Relaxed structures from a DFT study of these cases:
- the reaction O-H* + Ru(tmm)(CO)3 → O-Ru(CO)3(tmm·H)* (Ru(tmm)(CO)3 = tricarbonyl(trimethylenemethane)ruthenium) at a full inhibitor layer of trimethoxy(propyl)silane (bound by Si(nPr)(OMe)3 + H* → SiC5H13O2* + CH4O; 2.8 per nm²), less one molecule per cell, on amorphous SiO2 with 4.1 OH per nm²
- the reaction Ru(tmm)(CO)3 → Ru(tmm)(CO)2* + CO (Ru(tmm)(CO)3 = tricarbonyl(trimethylenemethane)ruthenium) at a full inhibitor layer of trimethoxy(propyl)silane (bound by Si(nPr)(OMe)3 + H* → SiC5H13O2* + CH4O; 2.8 per nm²), less one molecule per cell, on amorphous SiO2 with 4.1 OH per nm²
- tricarbonyl(trimethylenemethane)ruthenium adsorbed on a full inhibitor layer of trimethoxy(propyl)silane (bound by Si(nPr)(OMe)3 + H* → SiC5H13O2* + CH4O; 2.8 per nm²), less one molecule per cell, on amorphous SiO2 with 4.1 OH per nm²
- the reaction [C5H13O2Si]* + Ru(tmm)(CO)3 → [C5H13O2Si]Ru(tmm)(CO)2* + CO (Ru(tmm)(CO)3 = tricarbonyl(trimethylenemethane)ruthenium) at a full inhibitor layer of trimethoxy(propyl)silane (bound by Si(nPr)(OMe)3 + H* → SiC5H13O2* + CH4O; 2.8 per nm²), less one molecule per cell, on amorphous SiO2 with 4.1 OH per nm²
- the reaction [C5H13O2Si]* + Ru(tmm)(CO)3 → [C5H13O2Si]Ru(tmm)(CO)2* + CO (Ru(tmm)(CO)3 = tricarbonyl(trimethylenemethane)ruthenium) at a full inhibitor layer of trimethoxy(propyl)silane (bound by Si(nPr)(OMe)3 + H* → SiC5H13O2* + CH4O; 2.8 per nm²) on amorphous SiO2 with 4.1 OH per nm²
- tricarbonyl(trimethylenemethane)ruthenium adsorbed on a full inhibitor layer of trimethoxy(propyl)silane (bound by Si(nPr)(OMe)3 + H* → SiC5H13O2* + CH4O; 2.8 per nm²) on amorphous SiO2 with 4.1 OH per nm²
- the reaction Ru(tmm)(CO)3 → Ru(tmm)(CO)2* + CO (Ru(tmm)(CO)3 = tricarbonyl(trimethylenemethane)ruthenium) at a full inhibitor layer of trimethoxy(propyl)silane (bound by Si(nPr)(OMe)3 + H* → SiC5H13O2* + CH4O; 2.8 per nm²) on amorphous SiO2 with 4.1 OH per nm²
- the reaction O-H* + Ru(tmm)(CO)3 → O-Ru(CO)3(tmm·H)* (Ru(tmm)(CO)3 = tricarbonyl(trimethylenemethane)ruthenium) at a full inhibitor layer of trimethoxy(propyl)silane (bound by Si(nPr)(OMe)3 + H* → SiC5H13O2* + CH4O; 2.8 per nm²) on amorphous SiO2 with 4.1 OH per nm²

They can include metastable forms and reference structures, such as a clean host or a free molecule. Learned potentials proposed many of the starting structures, and made any amorphous part.

A slab (C21H54O68RuSi32), relaxed in r2SCAN+rVV10 with the first 34 atoms held:
176
Lattice="12.0481 0 0 -0.1842 12.0409 0 0 0 32.5" pbc="T T F"
H 6.495 8.504 6
H 1.397 2.37 6.221
H 5.891 4.253 6.189
H 11.44 11.547 6.236
O 0.269 11.591 6.618
O 0.771 2.226 6.933
O 8.161 3.645 7.092
H 10.633 4.226 7.212
Si 6.606 3.958 7.436
Si 6.571 8.685 7.449
Si 0.771 0.764 7.654
O 7.192 10.182 7.744
H 2.94 4.14 7.884
Si 9.444 3.98 8.027
O 5.941 2.668 8.148
O 7.549 7.546 8.092
O 5.076 8.57 8.086
O 2.237 0.405 8.21
O 6.488 5.182 8.481
O 9.145 0.083 8.704
O 11.695 0.874 8.784
O 9.067 5.368 8.81
O 3.884 10.753 8.875
O 9.703 2.679 8.951
Si 7.654 6.183 8.968
Si 7.948 10.878 9.001
Si 3.326 0.06 9.347
Si 10.2 1.178 9.301
Si 4.285 9.267 9.312
O 8.806 9.659 9.647
O 2.968 8.441 9.835
O 6.863 11.426 10.101
O 5.329 9.28 10.562
O 2.308 11.819 10.685
Si 3.005 4.304 9.328
O 3.019 5.898 9.477
O 4.47 1.161 9.659
Si 5.353 2.515 9.657
O 4.365 3.738 9.989
O 1.777 3.618 10.137
O 7.304 6.464 10.516
Si 2.851 7.029 10.586
O 6.529 2.627 10.773
O 10.349 1.104 10.903
Si 9.192 9.474 11.219
O 1.411 6.799 11.302
O 10.668 10.027 11.497
O 11.729 3.289 11.581
O 4.127 7.048 11.603
O 9.034 3.177 11.737
Si 1.298 3.331 11.66
O 9.012 7.958 11.734
Si 7.111 11.486 11.715
Si 10.445 2.37 11.922
Si 4.984 8.406 11.923
Si 7.6 2.448 11.97
Si 7.675 7.067 11.963
Si 1.985 0.308 12.118
O 7.939 0.872 12.053
O 8.168 10.351 12.098
O 1.972 1.94 12.187
O 0.295 11.857 12.335
O 6.413 7.946 12.528
O 1.732 4.58 12.636
Si 1.196 6.12 12.766
Si 11.406 10.638 12.797
O 5.892 11.3 12.771
O 4.017 9.284 12.875
O 7.985 5.896 13.016
O 2.722 11.636 13.245
O 0.269 9.397 13.302
O 10.707 1.822 13.408
O 11.747 6.1 13.391
O 7.059 2.823 13.453
O 1.946 7.195 13.745
Si 3.348 10.311 13.938
O 10.36 11.271 13.88
Si 1.141 8.508 14.334
Si 5.928 11.332 14.417
Si 10.246 0.723 14.498
O 9.353 4.165 14.47
Si 8.627 5.623 14.473
H 0.714 2.572 14.633
O 8.702 1.074 14.84
Si 7.337 1.949 14.811
O 9.704 6.791 14.823
H 4.753 7.522 14.844
O 6.195 0.815 14.918
Si 11.292 6.542 14.912
O 2.297 9.493 14.866
O 4.494 10.803 14.947
H 2.369 2.014 14.998
H 10.122 4.063 15.044
O 7.056 10.362 15.037
C 1.539 2.638 15.349
H 1.871 3.674 15.394
O 0.059 7.883 15.371
O 7.477 5.544 15.616
O 11.048 0.913 15.864
H 4.194 3.587 15.916
H 7.228 3.912 15.93
O 11.652 5.333 15.936
H 7.096 6.409 15.905
C 5 7.65 15.899
O 6.396 7.921 16.043
H 10.136 10.094 16.004
O 7.139 2.94 16.087
H 4.388 8.452 16.315
H 4.389 1.145 16.449
H 4.779 6.723 16.43
Si 7.064 9.395 16.375
O 0.879 11.562 16.507
O 1.122 2.245 16.647
O 8.572 8.968 16.76
Si 0.255 0.891 16.908
H 2.29 6.749 16.937
C 4.147 3.784 16.982
C 9.67 9.849 16.959
H 2.769 10.958 17.083
H 3.844 4.784 17.267
H 9.474 2.767 17.38
H 1.452 9.82 17.43
C 1.733 10.875 17.414
C 4.376 1.424 17.495
H 5.101 10.341 17.46
H 9.362 10.776 17.459
H 9.017 4.47 17.604
Si 11.609 5.343 17.595
H 10.404 9.335 17.58
C 6.156 10.244 17.746
H 6.517 11.277 17.83
C 3.889 2.702 17.878
O 10.615 6.612 17.864
Ru 5.927 2.977 18.035
C 9.592 3.64 18.026
C 1.945 6.836 17.975
H 1.236 7.67 17.977
H 4.315 0.615 18.212
O 10.971 3.964 18.159
H 1.828 4.662 18.185
C 1.216 5.548 18.376
H 1.658 11.274 18.43
C 6.573 4.635 18.631
H 3.591 8.117 18.597
C 11.762 0.887 18.677
H 10.781 1.37 18.728
H 3.887 6.4 18.87
C 3.117 7.176 18.888
H 9.131 7.527 18.919
H 9.192 3.407 19.012
H 6.006 8.477 18.995
H 11.41 11.892 18.996
C 7.021 1.876 19.1
O 6.823 5.672 19.073
C 10.032 6.947 19.116
C 6.265 9.537 19.102
H 0.885 2.592 19.272
C 4.16 3.025 19.261
H 7.307 9.555 19.436
H 1.032 5.553 19.46
H 3.895 4.011 19.626
H 1.626 1.068 19.691
C 0.665 1.593 19.653
H 9.755 6.052 19.682
H 10.727 7.544 19.715
O 7.627 1.183 19.798
H 4.328 10.16 19.849
H 2.783 7.28 19.923
H 4.089 2.23 19.995
C 5.377 10.18 20.16
H 5.657 11.224 20.317
H 11.191 2.26 21.033
C 0.078 1.695 21.053
H 5.451 9.661 21.117
H 11.903 0.706 21.463
H 0.761 2.198 21.741

A slab (C15H48O66Si32), relaxed in r2SCAN+rVV10 with the first 34 atoms held:
161
Lattice="12.0481 0 0 -0.1842 12.0409 0 0 0 30" pbc="T T F"
H 6.495 8.504 6
H 1.397 2.37 6.221
H 5.891 4.253 6.189
H 11.44 11.547 6.235
O 0.269 11.591 6.618
O 0.771 2.226 6.933
O 8.161 3.645 7.092
H 10.633 4.226 7.212
Si 6.606 3.958 7.436
Si 6.571 8.685 7.449
Si 0.771 0.764 7.654
O 7.192 10.182 7.744
H 2.94 4.14 7.884
Si 9.444 3.98 8.027
O 5.941 2.668 8.148
O 7.549 7.546 8.092
O 5.076 8.57 8.086
O 2.237 0.405 8.21
O 6.488 5.182 8.481
O 9.145 0.083 8.704
O 11.695 0.874 8.784
O 9.067 5.368 8.81
O 3.884 10.753 8.875
O 9.703 2.679 8.951
Si 7.654 6.183 8.968
Si 7.948 10.878 9.001
Si 3.326 0.06 9.346
Si 10.2 1.178 9.301
Si 4.285 9.267 9.312
O 8.806 9.659 9.647
O 2.968 8.441 9.835
O 6.863 11.426 10.101
O 5.329 9.28 10.562
O 2.308 11.819 10.685
Si 3.017 4.305 9.329
O 3.028 5.898 9.482
O 4.474 1.161 9.663
Si 5.364 2.513 9.663
O 4.378 3.739 9.992
O 1.79 3.614 10.133
O 7.318 6.455 10.527
Si 2.844 7.029 10.591
O 6.555 2.632 10.772
O 10.343 1.087 10.9
Si 9.199 9.475 11.215
O 1.4 6.784 11.297
O 10.675 10.027 11.482
O 11.74 3.271 11.558
O 4.117 7.055 11.611
Si 1.311 3.331 11.655
O 9.02 7.962 11.727
Si 7.113 11.475 11.721
O 9.063 3.162 11.839
Si 10.486 2.328 11.926
Si 4.972 8.416 11.922
O 7.959 0.86 12.028
Si 7.596 2.423 11.994
Si 7.673 7.089 11.969
Si 1.975 0.312 12.111
O 8.173 10.343 12.1
O 1.977 1.942 12.188
O 0.282 11.867 12.308
O 6.407 7.969 12.518
O 1.738 4.576 12.633
Si 1.191 6.112 12.77
Si 11.41 10.639 12.784
O 5.914 11.306 12.799
O 4.001 9.312 12.854
O 7.989 5.976 13.076
O 2.692 11.642 13.247
O 0.28 9.404 13.287
O 10.753 1.815 13.418
O 11.753 6.06 13.424
O 7.054 2.789 13.47
H 9.33 3.854 13.584
O 1.949 7.202 13.724
Si 3.332 10.324 13.934
O 10.364 11.267 13.865
Si 1.141 8.507 14.323
Si 5.915 11.348 14.45
Si 10.263 0.714 14.503
O 9.313 4.2 14.486
Si 8.61 5.658 14.542
H 4.943 8.183 14.737
O 8.716 1.061 14.806
H 1.023 2.661 14.783
Si 7.348 1.953 14.867
O 9.749 6.75 14.946
O 2.29 9.497 14.864
O 4.464 10.834 14.939
O 6.2 0.817 14.965
Si 11.343 6.483 14.969
H 2.364 1.517 15.083
O 6.995 10.352 15.119
O 0.074 7.877 15.357
C 1.806 2.367 15.488
H 9.563 9.301 15.47
H 2.494 3.205 15.612
H 5.001 6.621 15.555
O 7.479 5.602 15.694
C 5.098 7.696 15.695
O 11.092 0.863 15.856
O 11.809 5.361 16.023
H 7.158 6.474 16.027
H 7.245 3.849 16.084
O 7.19 2.88 16.158
O 6.417 7.965 16.185
H 2.722 5.485 16.401
H 4.342 8.038 16.404
C 9.652 9.437 16.547
Si 6.92 9.509 16.54
H 10.113 10.406 16.743
O 1.246 2.059 16.757
O 0.769 11.429 16.766
Si 0.2 0.832 16.998
H 10.278 8.649 16.957
H 9.386 3.725 17.134
O 8.383 9.375 17.192
H 2.364 10.215 17.165
H 5.019 5.462 17.448
H 4.773 10.33 17.396
H 9.138 0.288 17.535
C 2.833 5.599 17.486
C 1.9 11.111 17.573
H 2.637 11.921 17.562
H 4.193 3.927 17.708
Si -0.056 5.392 17.67
H 2.835 6.678 17.674
H 0.671 8.522 17.767
C 5.803 10.338 17.764
H 6.101 11.394 17.769
C 4.16 4.995 17.934
H 9.18 5.304 17.939
C 9.581 4.291 18.046
H 1.713 3.852 18.081
O 11.513 6.883 18.149
C 1.651 4.939 18.202
O 10.979 4.307 18.322
C 9.158 0.337 18.625
C 0.27 7.951 18.609
H 1.601 10.918 18.609
C 11.618 1.015 18.722
H 5.628 7.664 18.689
H 11.273 2.046 18.849
H 8.847 1.346 18.907
H 9.073 3.805 18.879
H 10.637 11.04 18.916
H 4.29 5.108 19.013
H 4.105 8.497 19.011
H 8.233 11.674 19.003
C 10.54 0.023 19.185
H 1.098 7.594 19.23
H 11.695 8.614 19.213
C 5.852 9.77 19.191
H 1.722 5.122 19.281
C 5.154 8.421 19.317
H 0.458 0.93 19.362
H 6.892 9.675 19.518
H 5.379 10.483 19.873
H 10.488 0.04 20.278
H 5.173 8.058 20.346

A slab (C22H54O69RuSi32), relaxed in r2SCAN+rVV10 with the first 34 atoms held:
178
Lattice="12.0481 0 0 -0.1842 12.0409 0 0 0 32.5" pbc="T T F"
H 6.495 8.504 6
H 1.397 2.37 6.221
H 5.891 4.253 6.189
H 11.44 11.547 6.236
O 0.269 11.591 6.618
O 0.771 2.226 6.933
O 8.161 3.645 7.092
H 10.633 4.226 7.212
Si 6.606 3.958 7.436
Si 6.571 8.685 7.449
Si 0.771 0.764 7.654
O 7.192 10.182 7.744
H 2.94 4.14 7.884
Si 9.444 3.98 8.027
O 5.941 2.668 8.148
O 7.549 7.546 8.092
O 5.076 8.57 8.086
O 2.237 0.405 8.21
O 6.488 5.182 8.481
O 9.145 0.083 8.704
O 11.695 0.874 8.784
O 9.067 5.368 8.81
O 3.884 10.753 8.875
O 9.703 2.679 8.951
Si 7.654 6.183 8.968
Si 7.948 10.878 9.001
Si 3.326 0.06 9.347
Si 10.2 1.178 9.301
Si 4.285 9.267 9.312
O 8.806 9.659 9.647
O 2.968 8.441 9.835
O 6.863 11.426 10.101
O 5.329 9.28 10.562
O 2.308 11.819 10.685
Si 3.014 4.305 9.33
O 3.01 5.898 9.493
O 4.474 1.163 9.664
Si 5.364 2.516 9.664
O 4.378 3.743 9.99
O 1.791 3.602 10.131
O 7.317 6.457 10.526
Si 2.835 7.033 10.6
O 6.554 2.641 10.775
O 10.351 1.089 10.899
Si 9.202 9.477 11.214
O 1.397 6.787 11.322
O 10.683 10.018 11.473
O 11.746 3.276 11.567
O 4.113 7.059 11.614
Si 1.318 3.327 11.657
O 9.019 7.964 11.727
Si 7.116 11.482 11.72
O 9.07 3.165 11.835
Si 10.492 2.328 11.927
Si 4.971 8.419 11.923
O 7.965 0.867 12.015
Si 7.601 2.429 11.993
Si 7.672 7.092 11.968
Si 1.981 0.31 12.113
O 8.179 10.35 12.099
O 1.98 1.938 12.191
O 0.291 11.855 12.308
O 6.406 7.972 12.517
O 1.764 4.57 12.629
Si 1.211 6.101 12.795
Si 11.421 10.624 12.776
O 5.918 11.322 12.8
O 4.001 9.321 12.852
O 7.99 5.978 13.073
O 0.29 9.387 13.277
O 2.703 11.649 13.251
O 10.758 1.804 13.414
O 7.069 2.794 13.474
O 11.794 6.01 13.492
H 9.347 3.867 13.555
O 1.971 7.2 13.737
Si 3.34 10.331 13.939
O 10.371 11.25 13.852
Si 1.155 8.506 14.325
Si 10.263 0.695 14.489
O 9.357 4.216 14.457
Si 8.626 5.66 14.531
Si 5.92 11.363 14.452
H 4.867 8.134 14.691
O 8.712 1.031 14.777
H 1.002 2.849 14.802
Si 7.365 1.948 14.867
O 9.756 6.762 14.937
O 2.294 9.506 14.867
O 4.475 10.833 14.943
O 6.195 0.834 14.97
H 2.126 1.483 15.045
Si 11.347 6.485 15.011
O 7.01 10.374 15.11
O 0.09 7.879 15.362
H 9.633 9.254 15.425
C 1.735 2.407 15.483
H 4.986 6.578 15.512
H 2.565 3.102 15.611
C 5.086 7.654 15.64
O 7.503 5.577 15.689
O 11.077 0.842 15.848
H 7.155 6.451 15.996
O 6.427 7.934 16.048
H 7.291 3.844 16.085
O 11.752 5.412 16.147
O 7.271 2.874 16.165
H 2.609 5.273 16.279
H 4.371 7.996 16.391
Si 6.929 9.457 16.482
C 9.668 9.47 16.492
H 9.997 10.5 16.636
O 1.142 2.17 16.755
O 0.837 11.53 16.758
H 9.817 3.937 16.883
Si 0.175 0.877 17
H 10.375 8.797 16.971
H 4.988 5.13 17.107
O 8.399 9.278 17.105
H 2.452 10.355 17.186
H 2.944 0.052 17.349
C 2.836 5.482 17.331
H 9.122 0.202 17.442
H 2.937 6.57 17.405
H 4.765 10.119 17.411
C 2.023 11.3 17.515
H 4.063 3.724 17.634
H 0.853 8.664 17.576
C 4.147 4.81 17.726
Si -0.011 5.555 17.771
C 5.801 10.195 17.754
H 6.017 11.271 17.779
C 9.651 4.274 17.905
H 8.998 5.148 17.921
H 1.666 3.909 18.231
C 1.687 5.003 18.227
O 11.704 7.094 18.183
C 9.118 0.21 18.534
H 9.199 3.468 18.476
O 10.915 4.593 18.524
C 0.555 8.148 18.491
H 6.069 7.493 18.632
H 1.806 11.238 18.587
C 11.546 1.008 18.707
H 8.735 1.184 18.842
H 4.395 5.032 18.767
H 10.658 10.995 18.835
H 11.147 2.017 18.861
H 4.422 8.054 18.943
H 8.23 11.49 18.872
H 1.44 7.779 19.016
H 0.041 8.851 19.147
C 10.319 11.998 19.118
C 5.929 9.601 19.167
H 1.885 5.305 19.261
C 5.465 8.152 19.261
H 0.366 0.952 19.376
C 9.106 7.618 19.36
H 6.967 9.672 19.502
O 9.524 8.486 19.95
H 5.342 10.212 19.859
H 10.24 11.983 20.209
H 5.532 7.784 20.285
H 8.861 2.619 20.452
H 8.199 5.02 20.512
Ru 11.012 4.519 20.846
C 0.537 3.496 20.933
O 1.473 2.846 21.109
C 11.842 6.181 21.111
C 9.567 2.827 21.248
C 8.896 5.156 21.332
O 0.281 7.174 21.44
H 10.017 1.962 21.718
H 8.822 6.093 21.869
C 9.386 4.01 22.02
C 10.482 4.288 22.915
H 10.965 3.455 23.412
H 10.469 5.215 23.475

A slab (C21H54O68RuSi32), relaxed in r2SCAN+rVV10 with the first 34 atoms held:
176
Lattice="12.0481 0 0 -0.1842 12.0409 0 0 0 32.5" pbc="T T F"
H 6.495 8.504 6
H 1.397 2.37 6.221
H 5.891 4.253 6.189
H 11.44 11.547 6.236
O 0.269 11.591 6.618
O 0.771 2.226 6.933
O 8.161 3.645 7.092
H 10.633 4.226 7.212
Si 6.606 3.958 7.436
Si 6.571 8.685 7.449
Si 0.771 0.764 7.654
O 7.192 10.182 7.744
H 2.94 4.14 7.884
Si 9.444 3.98 8.027
O 5.941 2.668 8.148
O 7.549 7.546 8.092
O 5.076 8.57 8.086
O 2.237 0.405 8.21
O 6.488 5.182 8.481
O 9.145 0.083 8.704
O 11.695 0.874 8.784
O 9.067 5.368 8.81
O 3.884 10.753 8.875
O 9.703 2.679 8.951
Si 7.654 6.183 8.968
Si 7.948 10.878 9.001
Si 3.326 0.06 9.347
Si 10.2 1.178 9.301
Si 4.285 9.267 9.312
O 8.806 9.659 9.647
O 2.968 8.441 9.835
O 6.863 11.426 10.101
O 5.329 9.28 10.562
O 2.308 11.819 10.685
Si 3.014 4.305 9.33
O 3.017 5.898 9.488
O 4.474 1.161 9.663
Si 5.364 2.514 9.663
O 4.377 3.739 9.992
O 1.788 3.61 10.135
O 7.316 6.463 10.523
Si 2.841 7.031 10.596
O 6.556 2.632 10.772
O 10.35 1.087 10.901
Si 9.207 9.48 11.212
O 1.402 6.787 11.314
O 10.683 10.037 11.469
O 11.746 3.266 11.579
O 4.12 7.054 11.609
Si 1.318 3.328 11.66
O 9.028 7.965 11.722
Si 7.114 11.471 11.719
O 9.067 3.154 11.845
Si 10.491 2.319 11.938
Si 4.974 8.416 11.922
O 7.963 0.855 12.024
Si 7.598 2.416 11.994
Si 7.675 7.1 11.963
Si 1.993 0.311 12.118
O 8.18 10.344 12.099
O 1.99 1.941 12.189
O 0.303 11.86 12.327
O 6.41 7.977 12.517
O 1.753 4.574 12.634
Si 1.203 6.108 12.788
Si 11.421 10.63 12.779
O 5.914 11.301 12.796
O 3.997 9.305 12.854
O 7.991 5.983 13.062
O 2.726 11.652 13.25
O 0.279 9.382 13.271
O 10.755 1.798 13.429
O 7.052 2.772 13.471
H 9.308 3.882 13.542
O 11.776 6.038 13.465
O 1.963 7.202 13.738
Si 3.344 10.321 13.937
O 10.373 11.252 13.86
Si 1.144 8.508 14.323
O 9.33 4.221 14.448
Si 5.93 11.322 14.447
Si 10.263 0.691 14.509
Si 8.611 5.671 14.528
H 0.919 2.717 14.702
H 4.582 7.815 14.722
O 8.717 1.04 14.807
Si 7.349 1.931 14.864
O 9.747 6.764 14.94
O 2.28 9.514 14.858
O 4.488 10.792 14.949
O 6.206 0.791 14.971
H 2.272 1.591 15.014
Si 11.339 6.497 14.992
O 7.024 10.323 15.085
C 1.714 2.449 15.404
O 0.083 7.885 15.363
H 2.398 3.294 15.496
H 9.827 9.404 15.47
O 7.464 5.593 15.665
C 4.846 7.622 15.76
O 11.072 0.824 15.879
H 7.032 6.454 15.899
H 7.208 3.839 16.042
H 4.665 6.57 15.973
O 6.231 7.886 15.98
O 7.211 2.872 16.148
O 11.77 5.396 16.092
H 4.217 8.23 16.413
Si 6.91 9.333 16.405
H 2.606 5.354 16.534
C 9.618 9.506 16.533
O 1.17 2.171 16.687
H 10.327 3.383 16.665
O 0.862 11.518 16.731
H 9.596 10.567 16.792
O 8.386 8.873 16.86
Si 0.222 0.875 16.98
H 10.404 9.009 17.098
H 9.009 4.473 17.155
H 2.436 10.291 17.169
H 2.803 12.019 17.317
C 9.794 3.812 17.512
H 4.923 10.277 17.495
C 2.04 11.254 17.49
H 4.898 5.159 17.558
C 2.731 5.476 17.617
Si 11.912 5.513 17.734
H 9.175 0.413 17.785
H 2.815 6.555 17.787
C 5.979 10.176 17.768
H 6.364 11.203 17.806
H 3.952 3.706 17.882
H 9.349 3.031 18.123
C 4.01 4.781 18.072
O 11.578 7.053 18.108
H 0.61 8.797 18.104
H 1.487 3.831 18.247
O 10.696 4.564 18.346
C 1.499 4.921 18.344
H 5.815 7.438 18.569
H 1.819 11.207 18.562
C 11.712 1.035 18.733
H 7.486 4.997 18.8
H 8.774 7.137 18.811
C 0.296 8.017 18.804
H 10.863 11.012 18.847
C 9.292 0.226 18.856
H 11.296 2.032 18.909
H 4.326 8.283 19.018
H 4.169 4.923 19.143
H 8.467 11.426 19.127
C 6.109 9.516 19.151
C 10.559 11.991 19.234
H 0.587 1.013 19.325
H 1.178 7.576 19.277
C 5.39 8.176 19.253
H 8.92 1.108 19.384
H 1.575 5.13 19.417
H 7.166 9.371 19.392
H 11.724 8.463 19.584
C 7.677 4.913 19.865
C 8.901 7.007 19.881
H 5.709 10.198 19.907
H 5.471 7.763 20.259
H 10.627 11.924 20.323
H 7.124 4.141 20.388
Ru 9.868 5.037 20.416
H 9.303 7.857 20.42
C 8.085 6.075 20.582
C 10.073 3.313 21.137
C 11.444 5.723 21.166
O 10.129 2.295 21.678
O 0.303 6.187 21.708
C 8.537 5.798 21.926
H 8.019 5.037 22.497
H 8.946 6.615 22.509
